Relaxed structures: P-4m2 InGaP2(100) [zincblende (110)] on I-4 ZnIn2Se4(100)

3 cells of InGaP2(100) on 1 of ZnIn2Se4(100), with [001] along [010]; the film is strained by −0.1% and −3.4% in the plane and +0.9% along its normal. The learned potential PET-MAD placed the film on the substrate, for up to three pairs of terminations. DFT then relaxed up to 6 Å on each side of the interface, with the rest of the substrate held and the rest of the film rigid, and the same atoms of each slab alone.

The interface (18 Ga, 34 In, 36 P, 32 Se and 8 Zn atoms), relaxed in r2SCAN+rVV10:
128
Lattice="5.7044 0 0 0 11.5475 0 0 0 60.48" pbc="T T F"
Se 1.536 7.035 6.848
Se 4.326 10.201 6.799
In 0.022 8.534 8.163
Zn 2.514 6.176 8.757
In 3.219 11.057 8.847
Se 1.354 4.264 9.722
Se 4.468 1.53 9.844
Se 4.177 7.357 9.995
Se 1.326 9.952 10.094
Zn 0.011 0.024 11.38
In 2.836 2.9 11.364
In 5.69 5.774 11.367
Se 4.202 10.03 12.594
Se 1.624 7.292 12.715
Se 1.229 1.518 12.867
Se 4.354 4.256 12.989
In 2.852 0 14.217
Zn 2.852 5.774 14.217
In 0 8.661 14.217
Se 1.35 4.256 15.446
Se 4.476 1.518 15.568
Se 4.081 7.292 15.72
Se 1.502 10.03 15.841
Zn 0 0 17.07
In 2.852 2.887 17.07
In 0 5.774 17.07
Se 4.202 10.03 18.298
Se 1.624 7.292 18.42
Se 1.229 1.518 18.572
Se 4.354 4.256 18.693
In 2.852 0 19.922
Zn 2.852 5.774 19.922
In 0 8.661 19.922
Se 1.35 4.256 21.151
Se 4.476 1.518 21.272
Se 4.081 7.292 21.424
Se 1.502 10.03 21.545
Zn 0 0 22.774
In 2.852 2.887 22.774
In 0 5.774 22.774
Se 4.202 10.03 24.003
Se 1.624 7.292 24.124
Se 1.246 1.47 24.26
Se 4.419 4.223 24.376
Zn 2.875 5.725 25.546
In 0.004 8.691 25.607
In 2.897 0.032 25.704
Se 1.597 3.996 26.716
Se 4.263 1.683 27.125
Se 4.062 7.259 27.119
Se 1.452 10.008 27.296
In 0.17 5.696 27.955
Zn 0.128 0.328 28.18
In 2.775 3.37 29.147
Se 1.597 1.182 29.832
Se 1.684 5.82 29.938
P 4.34 11.086 31.066
P 4.414 3.479 31.198
P 4.292 7.371 31.158
Ga 5.603 1.442 31.559
Ga 5.596 5.518 31.641
Ga 5.439 9.238 31.871
In 2.923 11.172 33.208
In 2.867 3.447 33.273
In 2.919 7.285 33.296
P 1.281 1.522 33.455
P 1.292 5.377 33.502
P 1.355 9.23 33.507
P 4.345 11.156 35.349
Ga 0.004 1.516 35.44
P 4.355 3.444 35.35
P 4.367 7.301 35.386
Ga 5.695 5.372 35.46
Ga 5.7 9.238 35.451
P 1.284 1.53 37.417
In 2.875 3.452 37.419
P 1.284 5.379 37.417
In 2.875 7.301 37.419
P 1.284 9.228 37.417
In 2.875 11.15 37.419
Ga 0.015 1.517 39.427
P 4.384 3.44 39.429
Ga 0.015 5.366 39.427
P 4.384 7.289 39.429
Ga 0.015 9.215 39.427
P 4.384 11.138 39.429
P 1.284 1.53 41.438
In 2.875 3.452 41.439
P 1.284 5.379 41.438
In 2.875 7.301 41.439
P 1.284 9.228 41.438
In 2.875 11.15 41.439
Ga 0.015 1.517 43.448
P 4.384 3.44 43.449
Ga 0.015 5.366 43.448
P 4.384 7.289 43.449
Ga 0.015 9.215 43.448
P 4.384 11.138 43.449
P 1.284 1.53 45.458
In 2.875 3.452 45.46
P 1.284 5.379 45.458
In 2.875 7.301 45.46
P 1.284 9.228 45.458
In 2.875 11.15 45.46
Ga 0.015 1.517 47.468
P 4.384 3.44 47.47
Ga 0.015 5.366 47.468
P 4.384 7.289 47.47
Ga 0.015 9.215 47.468
P 4.384 11.138 47.47
P 1.258 1.52 49.488
In 2.861 3.444 49.453
P 1.258 5.369 49.488
In 2.861 7.293 49.453
P 1.258 9.218 49.488
In 2.861 11.143 49.453
Ga 0.011 1.517 51.538
P 4.368 3.442 51.494
Ga 0.011 5.367 51.538
P 4.368 7.291 51.494
Ga 0.011 9.216 51.538
P 4.368 11.14 51.494
In 2.471 3.442 53.092
In 2.471 7.291 53.092
In 2.471 11.14 53.092
P 1.063 1.517 53.677
P 1.063 5.366 53.677
P 1.063 9.215 53.677

The strained slab of P-4m2 InGaP2(100) [zincblende (110)] alone (18 Ga, 18 In and 36 P atoms), relaxed in r2SCAN+rVV10:
72
Lattice="5.7044 0 0 0 11.5475 0 0 0 35.84" pbc="T T F"
P 4.274 3.444 6.624
P 4.274 7.293 6.624
P 4.273 11.142 6.624
Ga 5.337 1.519 7.366
Ga 5.337 5.369 7.366
Ga 5.337 9.218 7.366
In 2.896 3.445 8.784
In 2.896 7.294 8.784
In 2.895 11.143 8.784
P 1.301 1.52 8.988
P 1.301 5.369 8.988
P 1.301 9.218 8.988
P 4.349 3.444 10.893
P 4.349 7.294 10.893
P 4.349 11.143 10.893
Ga 5.698 1.52 10.972
Ga 5.698 5.369 10.973
Ga 5.698 9.218 10.973
P 1.281 1.522 12.943
In 2.872 3.445 12.945
P 1.281 5.372 12.943
In 2.872 7.294 12.945
P 1.281 9.221 12.943
In 2.872 11.143 12.945
Ga 0.012 1.51 14.953
P 4.381 3.433 14.955
Ga 0.012 5.359 14.953
P 4.381 7.282 14.955
Ga 0.012 9.208 14.953
P 4.381 11.131 14.955
P 1.281 1.522 16.963
In 2.872 3.445 16.965
P 1.281 5.372 16.963
In 2.872 7.294 16.965
P 1.281 9.221 16.963
In 2.872 11.143 16.965
Ga 0.012 1.51 18.974
P 4.381 3.433 18.975
Ga 0.012 5.359 18.974
P 4.381 7.282 18.975
Ga 0.012 9.208 18.974
P 4.381 11.131 18.975
P 1.281 1.522 20.984
In 2.872 3.445 20.985
P 1.281 5.372 20.984
In 2.872 7.294 20.985
P 1.281 9.221 20.984
In 2.872 11.143 20.985
Ga 0.012 1.51 22.994
P 4.381 3.433 22.996
Ga 0.012 5.359 22.994
P 4.381 7.282 22.996
Ga 0.012 9.208 22.994
P 4.381 11.131 22.996
P 1.254 1.513 25.014
In 2.858 3.437 24.978
P 1.254 5.362 25.014
In 2.858 7.287 24.978
P 1.254 9.211 25.014
In 2.858 11.136 24.978
P 4.365 3.434 27.02
P 4.365 7.284 27.02
P 4.365 11.133 27.02
Ga 0.008 1.51 27.064
Ga 0.008 5.36 27.064
Ga 0.008 9.209 27.064
In 2.468 3.434 28.618
In 2.468 7.284 28.618
In 2.468 11.133 28.618
P 1.06 1.51 29.203
P 1.06 5.359 29.203
P 1.06 9.208 29.203

The interface (18 Ga, 34 In, 36 P, 32 Se and 8 Zn atoms), relaxed in r2SCAN+rVV10:
128
Lattice="5.7044 0 0 0 11.5475 0 0 0 60.48" pbc="T T F"
Se 4.326 10.201 6.745
Se 1.536 7.035 6.793
In 0.022 8.534 8.109
Zn 2.514 6.176 8.703
In 3.219 11.057 8.793
Se 1.354 4.264 9.668
Se 4.468 1.53 9.79
Se 4.177 7.357 9.941
Se 1.326 9.952 10.039
Zn 0.011 0.024 11.326
In 2.836 2.9 11.309
In 5.69 5.774 11.313
Se 4.202 10.03 12.54
Se 1.624 7.292 12.661
Se 1.229 1.518 12.813
Se 4.354 4.256 12.935
In 2.852 0 14.163
Zn 2.852 5.774 14.163
In 0 8.661 14.163
Se 1.35 4.256 15.392
Se 4.476 1.518 15.513
Se 4.081 7.292 15.665
Se 1.502 10.03 15.787
Zn 0 0 17.015
In 2.852 2.887 17.015
In 0 5.774 17.015
Se 4.202 10.03 18.244
Se 1.624 7.292 18.366
Se 1.229 1.518 18.517
Se 4.354 4.256 18.639
In 2.852 0 19.868
Zn 2.852 5.774 19.868
In 0 8.661 19.868
Se 1.35 4.256 21.096
Se 4.476 1.518 21.218
Se 4.081 7.292 21.37
Se 1.502 10.03 21.491
Zn 0 0 22.72
In 2.852 2.887 22.72
In 0 5.774 22.72
Se 4.202 10.03 23.949
Se 1.624 7.292 24.07
Se 1.183 1.536 24.202
Se 4.329 4.3 24.343
In 2.747 11.471 25.495
In 5.652 8.592 25.562
Zn 2.87 5.806 25.67
Se 4.304 1.657 26.607
Se 1.323 4.491 27.012
Se 4.112 7.34 27.18
Se 1.428 10.009 27.215
Zn 0.07 0.328 27.829
In 2.86 2.904 28.391
In 0.352 6.344 28.772
Se 1.173 1.335 29.643
Se 4.675 4.236 29.842
In 1.915 7.149 31.026
P 3.731 8.872 31.023
P 3.942 1.208 31.45
P 3.319 5.016 31.507
In 2.331 10.881 31.51
In 2.146 2.813 31.915
P 0.499 6.96 33.188
Ga 4.752 8.839 33.194
P 0.514 10.726 33.293
Ga 4.821 5.086 33.397
Ga 4.89 1.098 33.53
P 0.379 3.111 33.557
In 1.928 6.99 35.306
P 3.623 8.842 35.328
P 3.542 1.119 35.449
P 3.568 5.083 35.4
In 1.969 10.713 35.361
In 2.046 3.119 35.451
Ga 4.85 1.161 37.391
P 0.481 3.084 37.393
Ga 4.85 5.01 37.391
P 0.481 6.933 37.393
Ga 4.85 8.859 37.391
P 0.481 10.782 37.393
P 3.581 1.173 39.401
In 1.99 3.096 39.403
P 3.581 5.023 39.401
In 1.99 6.945 39.403
P 3.581 8.872 39.401
In 1.99 10.794 39.403
Ga 4.85 1.161 41.411
P 0.481 3.084 41.413
Ga 4.85 5.01 41.411
P 0.481 6.933 41.413
Ga 4.85 8.859 41.411
P 0.481 10.782 41.413
P 3.581 1.173 43.422
In 1.99 3.096 43.423
P 3.581 5.023 43.422
In 1.99 6.945 43.423
P 3.581 8.872 43.422
In 1.99 10.794 43.423
Ga 4.85 1.161 45.432
P 0.481 3.084 45.433
Ga 4.85 5.01 45.432
P 0.481 6.933 45.433
Ga 4.85 8.859 45.432
P 0.481 10.782 45.433
P 3.581 1.173 47.442
In 1.99 3.096 47.444
P 3.581 5.023 47.442
In 1.99 6.945 47.444
P 3.581 8.872 47.442
In 1.99 10.794 47.444
Ga 4.871 1.171 49.411
Ga 4.871 5.02 49.411
Ga 4.871 8.869 49.411
P 0.511 3.095 49.485
P 0.511 6.944 49.485
P 0.511 10.794 49.485
P 3.567 1.17 51.396
P 3.567 5.019 51.396
P 3.567 8.869 51.396
In 1.973 3.095 51.593
In 1.973 6.944 51.593
In 1.973 10.793 51.593
Ga 5.215 1.17 53.031
Ga 5.215 5.019 53.031
Ga 5.215 8.868 53.031
P 0.584 3.094 53.752
P 0.584 6.943 53.752
P 0.584 10.792 53.752

The strained slab of P-4m2 InGaP2(100) [zincblende (110)] alone (18 Ga, 18 In and 36 P atoms), relaxed in r2SCAN+rVV10:
72
Lattice="5.7044 0 0 0 11.5475 0 0 0 35.84" pbc="T T F"
P 3.803 1.159 6.638
P 3.803 5.008 6.638
P 3.803 8.857 6.638
In 2.386 3.084 7.21
In 2.386 6.933 7.21
In 2.386 10.782 7.21
Ga 4.84 1.16 8.768
P 0.489 3.084 8.813
Ga 4.84 5.009 8.768
P 0.489 6.934 8.813
Ga 4.84 8.858 8.768
P 0.488 10.783 8.814
P 3.605 1.16 10.825
In 2.002 3.084 10.85
P 3.605 5.009 10.825
In 2.002 6.933 10.85
P 3.605 8.858 10.826
In 2.002 10.783 10.85
Ga 4.851 1.156 12.843
P 0.482 3.079 12.845
Ga 4.851 5.005 12.843
P 0.482 6.928 12.845
Ga 4.851 8.854 12.843
P 0.482 10.778 12.845
P 3.583 1.169 14.853
In 1.992 3.091 14.855
P 3.583 5.018 14.853
In 1.992 6.94 14.855
P 3.583 8.867 14.853
In 1.992 10.789 14.855
Ga 4.851 1.156 16.863
P 0.482 3.079 16.865
Ga 4.851 5.005 16.863
P 0.482 6.928 16.865
Ga 4.851 8.854 16.863
P 0.482 10.778 16.865
P 3.583 1.169 18.874
In 1.992 3.091 18.875
P 3.583 5.018 18.874
In 1.992 6.94 18.875
P 3.583 8.867 18.874
In 1.992 10.789 18.875
Ga 4.851 1.156 20.884
P 0.482 3.079 20.886
Ga 4.851 5.005 20.884
P 0.482 6.928 20.886
Ga 4.851 8.854 20.884
P 0.482 10.778 20.886
P 3.583 1.169 22.894
In 1.992 3.091 22.896
P 3.583 5.018 22.894
In 1.992 6.94 22.896
P 3.583 8.867 22.894
In 1.992 10.789 22.896
Ga 4.872 1.166 24.863
P 0.513 3.09 24.938
Ga 4.872 5.015 24.863
P 0.513 6.94 24.938
Ga 4.872 8.864 24.863
P 0.513 10.789 24.938
P 3.568 1.166 26.848
P 3.568 5.015 26.848
P 3.568 8.864 26.848
In 1.974 3.09 27.045
In 1.974 6.939 27.045
In 1.974 10.789 27.045
Ga 5.216 1.165 28.483
Ga 5.216 5.014 28.483
Ga 5.216 8.863 28.483
P 0.585 3.089 29.204
P 0.585 6.938 29.204
P 0.585 10.787 29.204
